Relaxed structures: I-42d AgGaTe2(101) on Fm-3m LiBr(100)

3 cells of AgGaTe2(101) on 9 of LiBr(100), with [13-1] along [011]; the film is strained by +4.5% and −1.2% in the plane and −1.6% along its normal. The learned potential PET-MAD placed the film on the substrate, for up to three pairs of terminations. DFT then relaxed up to 6 Å on each side of the interface, with the rest of the substrate held and the rest of the film rigid, and the same atoms of each slab alone.

The interface (24 Ag, 63 Br, 24 Ga, 63 Li and 48 Te atoms), relaxed in r2SCAN+rVV10:
222
Lattice="-11.5434 0 0 -3.8478 -11.5434 0 0 0 53.76" pbc="T T F"
Br -13.466 -9.624 6.887
Br -9.618 -9.624 6.887
Br -5.77 -9.624 6.887
Br -13.466 -5.776 6.887
Br -9.618 -5.776 6.887
Br -5.77 -5.776 6.887
Br -9.618 -1.928 6.887
Br -5.77 -1.928 6.887
Br -1.922 -1.928 6.887
Li -15.389 -11.542 7.122
Li -11.541 -11.542 7.122
Li -7.694 -11.542 7.122
Li -11.541 -7.694 7.122
Li -7.694 -7.694 7.122
Li -3.846 -7.694 7.122
Li -11.541 -3.846 7.122
Li -7.694 -3.846 7.122
Li -3.846 -3.846 7.122
Li -13.455 -9.612 9.601
Li -9.608 -9.612 9.601
Li -5.76 -9.612 9.601
Li -13.455 -5.765 9.601
Li -9.608 -5.765 9.601
Li -5.76 -5.765 9.601
Li -9.608 -1.917 9.601
Li -5.76 -1.917 9.601
Li -1.912 -1.917 9.601
Br -11.542 -7.699 9.684
Br -7.694 -7.699 9.684
Br -3.846 -7.699 9.684
Br -11.542 -3.851 9.684
Br -7.694 -3.851 9.684
Br -3.846 -3.851 9.684
Br -11.542 -0.003 9.684
Br -7.694 -0.003 9.684
Br -3.846 -0.003 9.684
Br -13.467 -9.62 12.367
Br -9.62 -9.62 12.367
Br -5.772 -9.62 12.367
Li -11.543 -7.696 12.367
Li -7.696 -7.696 12.367
Li -3.848 -7.696 12.367
Br -9.62 -5.772 12.367
Br -5.772 -5.772 12.367
Br -1.924 -5.772 12.367
Li -11.543 -3.848 12.367
Li -7.696 -3.848 12.367
Li -3.848 -3.848 12.367
Br -9.62 -1.924 12.367
Br -5.772 -1.924 12.367
Br -1.924 -1.924 12.367
Li -7.696 0 12.367
Li -3.848 0 12.367
Li 0 0 12.367
Li -13.467 -9.62 15.088
Li -9.62 -9.62 15.088
Li -5.772 -9.62 15.088
Br -11.543 -7.696 15.088
Br -7.696 -7.696 15.088
Br -3.848 -7.696 15.088
Li -9.62 -5.772 15.088
Li -5.772 -5.772 15.088
Li -1.924 -5.772 15.088
Br -11.543 -3.848 15.088
Br -7.696 -3.848 15.088
Br -3.848 -3.848 15.088
Li -9.62 -1.924 15.088
Li -5.772 -1.924 15.088
Li -1.924 -1.924 15.088
Br -7.696 0 15.088
Br -3.848 0 15.088
Br 0 0 15.088
Br -13.467 -9.62 17.809
Br -9.62 -9.62 17.809
Br -5.772 -9.62 17.809
Li -11.543 -7.696 17.809
Li -7.696 -7.696 17.809
Li -3.848 -7.696 17.809
Br -9.62 -5.772 17.809
Br -5.772 -5.772 17.809
Br -1.924 -5.772 17.809
Li -11.543 -3.848 17.809
Li -7.696 -3.848 17.809
Li -3.848 -3.848 17.809
Br -9.62 -1.924 17.809
Br -5.772 -1.924 17.809
Br -1.924 -1.924 17.809
Li -7.696 0 17.809
Li -3.848 0 17.809
Li 0 0 17.809
Br -11.571 -11.537 20.522
Li -13.47 -9.631 20.548
Li -9.626 -9.62 20.521
Br -7.712 -7.701 20.465
Br -3.804 -7.742 20.51
Li -5.772 -5.78 20.456
Br -11.53 -3.876 20.541
Br -3.844 -3.867 20.471
Br -7.71 -3.832 20.512
Li -1.936 -1.937 20.532
Br -3.841 -0.009 20.469
Li -5.765 -9.63 20.598
Br -11.555 -7.688 20.595
Li -13.456 -5.787 20.624
Li -9.616 -5.773 20.559
Li -9.627 -1.926 20.614
Li -5.769 -1.923 20.567
Br -11.54 -0.002 20.56
Li -7.677 -7.727 23.043
Br -5.752 -5.838 23.018
Li -7.679 -11.54 23.056
Br -9.565 -9.662 23.14
Li -3.845 -7.697 23.106
Li -3.856 -3.896 23.062
Li -11.566 -3.813 23.142
Li -7.651 -3.838 23.137
Li -7.7 -0.001 23.118
Br -2.017 -1.983 23.172
Li -0.076 -0.019 23.218
Br -5.796 -9.612 23.346
Li -11.564 -7.703 23.298
Br -9.606 -1.937 23.331
Br -5.771 -1.899 23.308
Br -1.925 -5.773 23.422
Br -9.547 -5.744 23.424
Br -13.511 -9.642 23.5
Te -10.763 -8.489 26.247
Te -0.332 -0.842 26.24
Te -5.624 -4.635 26.285
Ag -14.672 -9.95 26.443
Ag -9.765 -6.036 26.491
Ag -4.785 -2.16 26.606
Ag -8.382 -8.589 27.518
Ag -3.229 -4.833 27.537
Ag -9.554 -0.98 27.598
Te -7.951 -11.452 27.841
Te -2.866 -7.673 27.856
Te -9.234 -3.82 27.897
Ga -11.943 -8.377 28.517
Ga -1.632 -0.708 28.451
Ga -6.775 -4.569 28.569
Te -1.753 -3.314 29.215
Te -11.977 -10.988 29.27
Te -6.872 -7.185 29.253
Ga -5.766 -0.429 29.848
Ga -4.509 -8.166 29.867
Ga -10.936 -4.286 29.861
Te -4.679 -10.748 30.478
Te -11.093 -6.865 30.499
Te -5.95 -3.002 30.516
Ag -8.627 -7.86 31.292
Ag -3.496 -4.012 31.292
Ag -9.909 -0.165 31.292
Te -8.806 -10.569 31.943
Te -3.676 -6.721 31.943
Te -10.089 -2.873 31.943
Ag -6.258 -11.34 32.7
Ag -12.671 -7.492 32.7
Ag -7.54 -3.645 32.7
Te -12.783 -10.191 33.4
Te -7.652 -6.343 33.4
Te -2.522 -2.495 33.4
Ga -10.346 -10.947 34.041
Ga -5.215 -7.099 34.041
Ga -11.629 -3.251 34.041
Te -5.258 -9.693 34.704
Te -11.671 -5.845 34.704
Te -6.54 -1.998 34.704
Ga -14.44 -10.624 35.399
Ga -9.31 -6.777 35.399
Ga -4.179 -2.929 35.399
Te -9.445 -9.389 35.984
Te -4.314 -5.542 35.984
Te -10.727 -1.694 35.984
Ag -6.97 -10.344 36.8
Ag -13.383 -6.497 36.8
Ag -8.253 -2.649 36.8
Te -13.563 -9.205 37.451
Te -8.433 -5.357 37.451
Te -3.302 -1.51 37.451
Ag -11.014 -9.977 38.208
Ag -5.884 -6.129 38.208
Ag -12.297 -2.281 38.208
Te -5.996 -8.827 38.908
Te -12.409 -4.979 38.908
Te -7.279 -1.132 38.908
Ga -3.559 -9.583 39.549
Ga -9.972 -5.735 39.549
Ga -4.842 -1.888 39.549
Te -10.014 -8.33 40.212
Te -4.884 -4.482 40.212
Te -11.297 -0.634 40.212
Ga -7.654 -9.261 40.907
Ga -2.523 -5.413 40.907
Ga -8.936 -1.565 40.907
Te -14.202 -8.026 41.492
Te -9.071 -4.178 41.492
Te -3.941 -0.33 41.492
Ag -11.735 -9.014 42.33
Ag -6.605 -5.166 42.33
Ag -1.474 -1.319 42.33
Te -6.804 -7.864 42.974
Te -1.673 -4.016 42.974
Te -8.086 -0.168 42.974
Ag -4.186 -8.388 43.818
Ag -10.599 -4.541 43.818
Ag -5.469 -0.693 43.818
Te -4.316 -11.171 44.317
Te -10.729 -7.323 44.317
Te -5.598 -3.476 44.317
Ga -8.337 -8.241 45.093
Ga -3.207 -4.394 45.093
Ga -9.62 -0.546 45.093
Ga -12.724 -8.206 45.701
Ga -7.594 -4.358 45.701
Ga -2.464 -0.511 45.701
Te -8.507 -10.732 46.023
Te -3.377 -6.884 46.023
Te -9.79 -3.036 46.023
Te -12.517 -10.455 46.903
Te -7.387 -6.607 46.903
Te -2.256 -2.76 46.903

The strained slab of I-42d AgGaTe2(101) alone (24 Ag, 24 Ga and 48 Te atoms), relaxed in r2SCAN+rVV10:
96
Lattice="-11.5434 0 0 -3.8478 -11.5434 0 0 0 34.56" pbc="T T F"
Te -10.749 -8.47 6.898
Te -5.619 -4.623 6.898
Te -0.488 -0.775 6.898
Ag -3.48 -9.936 7.593
Ag -9.893 -6.089 7.593
Ag -4.763 -2.241 7.594
Ag -8.453 -8.62 8.344
Ag -3.323 -4.772 8.344
Ag -9.736 -0.924 8.344
Te -7.968 -11.466 8.692
Te -2.838 -7.618 8.692
Te -9.251 -3.771 8.692
Ga -11.902 -8.443 9.212
Ga -6.771 -4.595 9.212
Ga -1.641 -0.747 9.212
Te -11.999 -11.033 10.003
Te -6.869 -7.185 10.003
Te -1.739 -3.338 10.003
Ga -4.509 -8.171 10.663
Ga -10.922 -4.323 10.663
Ga -5.791 -0.475 10.663
Te -4.676 -10.768 11.244
Te -11.089 -6.92 11.244
Te -5.959 -3.073 11.244
Ag -8.62 -7.87 12.069
Ag -3.489 -4.022 12.069
Ag -9.902 -0.175 12.069
Te -8.8 -10.579 12.72
Te -3.669 -6.731 12.72
Te -10.082 -2.883 12.72
Ag -6.251 -11.35 13.476
Ag -12.664 -7.503 13.476
Ag -7.534 -3.655 13.476
Te -12.776 -10.201 14.176
Te -7.646 -6.353 14.176
Te -2.515 -2.505 14.176
Ga -10.339 -10.957 14.818
Ga -5.209 -7.109 14.818
Ga -11.622 -3.261 14.818
Te -5.251 -9.703 15.48
Te -11.664 -5.855 15.48
Te -6.534 -2.008 15.48
Ga -14.434 -10.634 16.176
Ga -9.303 -6.787 16.176
Ga -4.173 -2.939 16.176
Te -9.438 -9.399 16.76
Te -4.308 -5.551 16.76
Te -10.721 -1.704 16.76
Ag -6.964 -10.354 17.577
Ag -13.377 -6.507 17.577
Ag -8.246 -2.659 17.577
Te -13.557 -9.215 18.228
Te -8.426 -5.367 18.228
Te -3.296 -1.52 18.228
Ag -11.008 -9.987 18.985
Ag -5.877 -6.139 18.985
Ag -12.29 -2.291 18.985
Te -5.99 -8.837 19.684
Te -12.402 -4.989 19.684
Te -7.272 -1.141 19.684
Ga -3.553 -9.593 20.326
Ga -9.966 -5.745 20.326
Ga -4.835 -1.897 20.326
Te -10.008 -8.34 20.988
Te -4.877 -4.492 20.988
Te -11.29 -0.644 20.988
Ga -7.647 -9.271 21.684
Ga -2.517 -5.423 21.684
Ga -8.93 -1.575 21.684
Te -14.195 -8.036 22.268
Te -9.065 -4.188 22.268
Te -3.934 -0.34 22.268
Ag -11.728 -9.024 23.106
Ag -6.598 -5.176 23.106
Ag -1.467 -1.329 23.106
Te -6.797 -7.874 23.75
Te -1.667 -4.026 23.75
Te -8.079 -0.178 23.75
Ag -4.179 -8.398 24.594
Ag -10.592 -4.551 24.594
Ag -5.462 -0.703 24.594
Te -4.309 -11.181 25.094
Te -10.722 -7.333 25.094
Te -5.592 -3.486 25.094
Ga -8.33 -8.251 25.869
Ga -3.2 -4.404 25.869
Ga -9.613 -0.556 25.869
Ga -12.718 -8.216 26.477
Ga -7.587 -4.368 26.477
Ga -2.457 -0.521 26.477
Te -8.501 -10.742 26.8
Te -3.37 -6.894 26.8
Te -9.783 -3.046 26.8
Te -12.51 -10.465 27.679
Te -7.38 -6.617 27.679
Te -2.249 -2.769 27.679

The interface (24 Ag, 63 Br, 24 Ga, 63 Li and 48 Te atoms), relaxed in r2SCAN+rVV10:
222
Lattice="-11.5434 0 0 -3.8478 -11.5434 0 0 0 53.76" pbc="T T F"
Br -13.466 -9.624 6.822
Br -9.618 -9.624 6.822
Br -5.77 -9.624 6.822
Br -13.466 -5.776 6.822
Br -9.618 -5.776 6.822
Br -5.77 -5.776 6.822
Br -9.618 -1.928 6.822
Br -5.77 -1.928 6.822
Br -1.922 -1.928 6.822
Li -15.389 -11.542 7.057
Li -11.541 -11.542 7.057
Li -7.694 -11.542 7.057
Li -11.541 -7.694 7.057
Li -7.694 -7.694 7.057
Li -3.846 -7.694 7.057
Li -11.541 -3.846 7.057
Li -7.694 -3.846 7.057
Li -3.846 -3.846 7.057
Li -13.455 -9.612 9.536
Li -9.608 -9.612 9.536
Li -5.76 -9.612 9.536
Li -13.455 -5.765 9.536
Li -9.608 -5.765 9.536
Li -5.76 -5.765 9.536
Li -9.608 -1.917 9.536
Li -5.76 -1.917 9.536
Li -1.912 -1.917 9.536
Br -11.542 -7.699 9.619
Br -7.694 -7.699 9.619
Br -3.846 -7.699 9.619
Br -11.542 -3.851 9.619
Br -7.694 -3.851 9.619
Br -3.846 -3.851 9.619
Br -11.542 -0.003 9.619
Br -7.694 -0.003 9.619
Br -3.846 -0.003 9.619
Br -13.467 -9.62 12.302
Br -9.62 -9.62 12.302
Br -5.772 -9.62 12.302
Li -11.543 -7.696 12.302
Li -7.696 -7.696 12.302
Li -3.848 -7.696 12.302
Br -9.62 -5.772 12.302
Br -5.772 -5.772 12.302
Br -1.924 -5.772 12.302
Li -11.543 -3.848 12.302
Li -7.696 -3.848 12.302
Li -3.848 -3.848 12.302
Br -9.62 -1.924 12.302
Br -5.772 -1.924 12.302
Br -1.924 -1.924 12.302
Li -7.696 0 12.302
Li -3.848 0 12.302
Li 0 0 12.302
Li -13.467 -9.62 15.023
Li -9.62 -9.62 15.023
Li -5.772 -9.62 15.023
Br -11.543 -7.696 15.023
Br -7.696 -7.696 15.023
Br -3.848 -7.696 15.023
Li -9.62 -5.772 15.023
Li -5.772 -5.772 15.023
Li -1.924 -5.772 15.023
Br -11.543 -3.848 15.023
Br -7.696 -3.848 15.023
Br -3.848 -3.848 15.023
Li -9.62 -1.924 15.023
Li -5.772 -1.924 15.023
Li -1.924 -1.924 15.023
Br -7.696 0 15.023
Br -3.848 0 15.023
Br 0 0 15.023
Br -13.467 -9.62 17.744
Br -9.62 -9.62 17.744
Br -5.772 -9.62 17.744
Li -11.543 -7.696 17.744
Li -7.696 -7.696 17.744
Li -3.848 -7.696 17.744
Br -9.62 -5.772 17.744
Br -5.772 -5.772 17.744
Br -1.924 -5.772 17.744
Li -11.543 -3.848 17.744
Li -7.696 -3.848 17.744
Li -3.848 -3.848 17.744
Br -9.62 -1.924 17.744
Br -5.772 -1.924 17.744
Br -1.924 -1.924 17.744
Li -7.696 0 17.744
Li -3.848 0 17.744
Li 0 0 17.744
Br -11.534 -11.54 20.415
Br -3.876 -11.521 20.417
Br -11.545 -7.696 20.391
Br -7.686 -3.86 20.418
Br -11.548 -3.834 20.413
Li -13.471 -9.613 20.496
Li -9.615 -9.619 20.514
Br -7.673 -7.708 20.453
Br -3.854 -7.685 20.484
Li -9.613 -5.777 20.481
Li -5.758 -5.779 20.543
Li -1.925 -5.763 20.506
Br -3.853 -3.841 20.458
Li -9.629 -1.908 20.461
Li -5.784 -1.924 20.527
Li -1.934 -1.91 20.527
Br -3.861 -0.002 20.488
Li -5.782 -9.615 20.55
Li -11.531 -7.671 22.939
Li -11.556 -11.535 23.012
Li -3.864 -11.508 22.99
Li -7.723 -3.868 22.988
Li -11.526 -3.835 23.003
Li -7.68 -7.694 23.067
Br -9.598 -5.806 23.122
Li -3.85 -3.839 23.052
Br -9.654 -1.87 23.089
Li -3.916 -0.05 23.146
Br -13.44 -9.629 23.165
Br -9.674 -9.583 23.223
Li -3.842 -7.75 23.153
Br -13.394 -5.729 23.18
Br -5.849 -1.965 23.245
Br -5.781 -9.628 23.301
Br -5.755 -5.754 23.313
Br -1.925 -1.909 23.252
Te -8.129 -11.223 26.228
Te -3.174 -7.418 26.203
Te -9.48 -3.56 26.294
Te -12.333 -11.066 27.027
Te -7.252 -7.229 27.101
Te -2.07 -3.372 27.103
Ga -12.671 -8.494 27.281
Ga -7.489 -4.661 27.408
Ga -2.321 -0.806 27.382
Ga -6.139 -0.321 27.94
Ga -4.92 -8.058 28.005
Ga -11.293 -4.202 28.026
Te -11.237 -6.845 28.649
Te -4.745 -10.672 28.707
Te -6.03 -2.949 28.657
Ag -8.708 -7.853 29.393
Ag -3.523 -4.016 29.388
Ag -9.893 -0.163 29.357
Te -9.135 -10.517 30.067
Te -4.017 -6.666 30.074
Te -10.403 -2.814 30.093
Ag -6.533 -11.234 30.771
Ag -12.958 -7.384 30.781
Ag -7.783 -3.535 30.751
Te -13.093 -10.089 31.534
Te -7.963 -6.241 31.534
Te -2.832 -2.393 31.534
Ga -10.656 -10.845 32.176
Ga -5.526 -6.997 32.176
Ga -11.939 -3.149 32.176
Te -5.568 -9.591 32.838
Te -11.981 -5.743 32.838
Te -6.851 -1.896 32.838
Ga -14.751 -10.522 33.533
Ga -9.62 -6.674 33.533
Ga -4.49 -2.827 33.533
Te -9.755 -9.287 34.118
Te -4.625 -5.439 34.118
Te -11.038 -1.592 34.118
Ag -7.281 -10.242 34.934
Ag -2.15 -6.395 34.934
Ag -8.563 -2.547 34.934
Te -13.874 -9.103 35.585
Te -8.743 -5.255 35.585
Te -3.613 -1.408 35.585
Ag -11.325 -9.875 36.342
Ag -6.195 -6.027 36.342
Ag -1.064 -2.179 36.342
Te -6.307 -8.725 37.042
Te -12.72 -4.877 37.042
Te -7.589 -1.03 37.042
Ga -3.87 -9.481 37.684
Ga -10.283 -5.633 37.684
Ga -5.152 -1.786 37.684
Te -10.325 -8.228 38.346
Te -5.194 -4.38 38.346
Te -11.607 -0.532 38.346
Ga -7.964 -9.159 39.041
Ga -2.834 -5.311 39.041
Ga -9.247 -1.463 39.041
Te -2.969 -7.924 39.626
Te -9.382 -4.076 39.626
Te -4.251 -0.228 39.626
Ag -12.037 -8.879 40.442
Ag -6.907 -5.031 40.442
Ag -1.777 -1.183 40.442
Te -7.087 -7.74 41.093
Te -1.957 -3.892 41.093
Te -8.37 -0.044 41.093
Ag -4.538 -8.511 41.85
Ag -10.951 -4.663 41.85
Ag -5.821 -0.816 41.85
Te -4.661 -11.183 42.557
Te -11.074 -7.335 42.557
Te -5.943 -3.487 42.557
Ga -8.637 -8.07 43.194
Ga -3.507 -4.222 43.194
Ga -9.92 -0.374 43.194
Te -8.656 -10.689 43.834
Te -3.525 -6.841 43.834
Te -9.938 -2.993 43.834
Ga -12.684 -7.703 44.626
Ga -7.553 -3.855 44.626
Ga -2.423 -0.007 44.626
Te -12.642 -10.386 45.067
Te -7.512 -6.538 45.067
Te -2.381 -2.691 45.067
Ag -5.222 -8.209 45.506
Ag -11.635 -4.361 45.506
Ag -6.504 -0.513 45.506
Ag -14.971 -10.402 46.254
Ag -9.84 -6.555 46.254
Ag -4.71 -2.707 46.254
Te -5.939 -10.42 46.943
Te -12.352 -6.572 46.943
Te -7.222 -2.724 46.943

The strained slab of I-42d AgGaTe2(101) alone (24 Ag, 24 Ga and 48 Te atoms), relaxed in r2SCAN+rVV10:
96
Lattice="-11.5434 0 0 -3.8478 -11.5434 0 0 0 34.56" pbc="T T F"
Te -8.258 -11.436 6.862
Te -3.128 -7.587 6.861
Te -9.542 -3.739 6.861
Te -12.332 -11.031 7.873
Te -7.201 -7.183 7.873
Te -2.071 -3.336 7.873
Ga -12.65 -8.468 8.12
Ga -7.52 -4.62 8.119
Ga -2.389 -0.772 8.12
Ga -4.861 -8.001 8.744
Ga -11.275 -4.153 8.744
Ga -6.144 -0.305 8.744
Te -4.816 -10.64 9.453
Te -11.23 -6.792 9.453
Te -6.1 -2.945 9.453
Ag -8.698 -7.819 10.136
Ag -3.568 -3.971 10.136
Ag -9.98 -0.123 10.136
Te -9.112 -10.485 10.838
Te -3.982 -6.637 10.838
Te -10.395 -2.789 10.838
Ag -6.533 -11.231 11.566
Ag -12.946 -7.383 11.566
Ag -7.816 -3.535 11.566
Te -13.07 -10.078 12.301
Te -7.94 -6.23 12.301
Te -2.81 -2.382 12.301
Ga -10.634 -10.834 12.942
Ga -5.503 -6.986 12.942
Ga -11.916 -3.138 12.942
Te -5.545 -9.581 13.605
Te -11.958 -5.733 13.605
Te -6.828 -1.885 13.605
Ga -14.728 -10.512 14.3
Ga -9.598 -6.664 14.3
Ga -4.467 -2.816 14.3
Te -9.732 -9.277 14.885
Te -4.602 -5.429 14.885
Te -11.015 -1.581 14.885
Ag -7.258 -10.232 15.701
Ag -2.128 -6.384 15.701
Ag -8.541 -2.536 15.701
Te -13.851 -9.093 16.352
Te -8.72 -5.245 16.352
Te -3.59 -1.397 16.352
Ag -11.302 -9.864 17.109
Ag -6.172 -6.016 17.109
Ag -1.041 -2.169 17.109
Te -6.284 -8.714 17.809
Te -12.697 -4.867 17.809
Te -7.566 -1.019 17.809
Ga -3.847 -9.47 18.451
Ga -10.26 -5.623 18.451
Ga -5.13 -1.775 18.451
Te -10.302 -8.217 19.113
Te -5.172 -4.369 19.113
Te -11.585 -0.521 19.113
Ga -7.941 -9.148 19.808
Ga -2.811 -5.3 19.808
Ga -9.224 -1.453 19.808
Te -2.946 -7.913 20.393
Te -9.359 -4.065 20.393
Te -4.229 -0.218 20.393
Ag -12.015 -8.868 21.209
Ag -6.884 -5.021 21.209
Ag -1.754 -1.173 21.209
Te -7.064 -7.729 21.86
Te -1.934 -3.881 21.86
Te -8.347 -0.034 21.86
Ag -4.516 -8.501 22.617
Ag -10.929 -4.653 22.617
Ag -5.798 -0.805 22.617
Te -4.638 -11.172 23.323
Te -11.051 -7.324 23.323
Te -5.921 -3.477 23.323
Ga -8.614 -8.059 23.961
Ga -3.484 -4.212 23.961
Ga -9.897 -0.364 23.961
Te -8.633 -10.678 24.601
Te -3.503 -6.83 24.601
Te -9.916 -2.982 24.601
Ga -6.248 -11.54 25.393
Ga -12.661 -7.692 25.393
Ga -7.531 -3.844 25.393
Te -12.62 -10.376 25.834
Te -7.489 -6.528 25.834
Te -2.359 -2.68 25.834
Ag -5.199 -8.198 26.273
Ag -11.612 -4.351 26.273
Ag -6.482 -0.503 26.273
Ag -14.948 -10.392 27.02
Ag -9.818 -6.544 27.02
Ag -4.687 -2.696 27.02
Te -5.917 -10.41 27.71
Te -12.329 -6.562 27.71
Te -7.199 -2.714 27.71
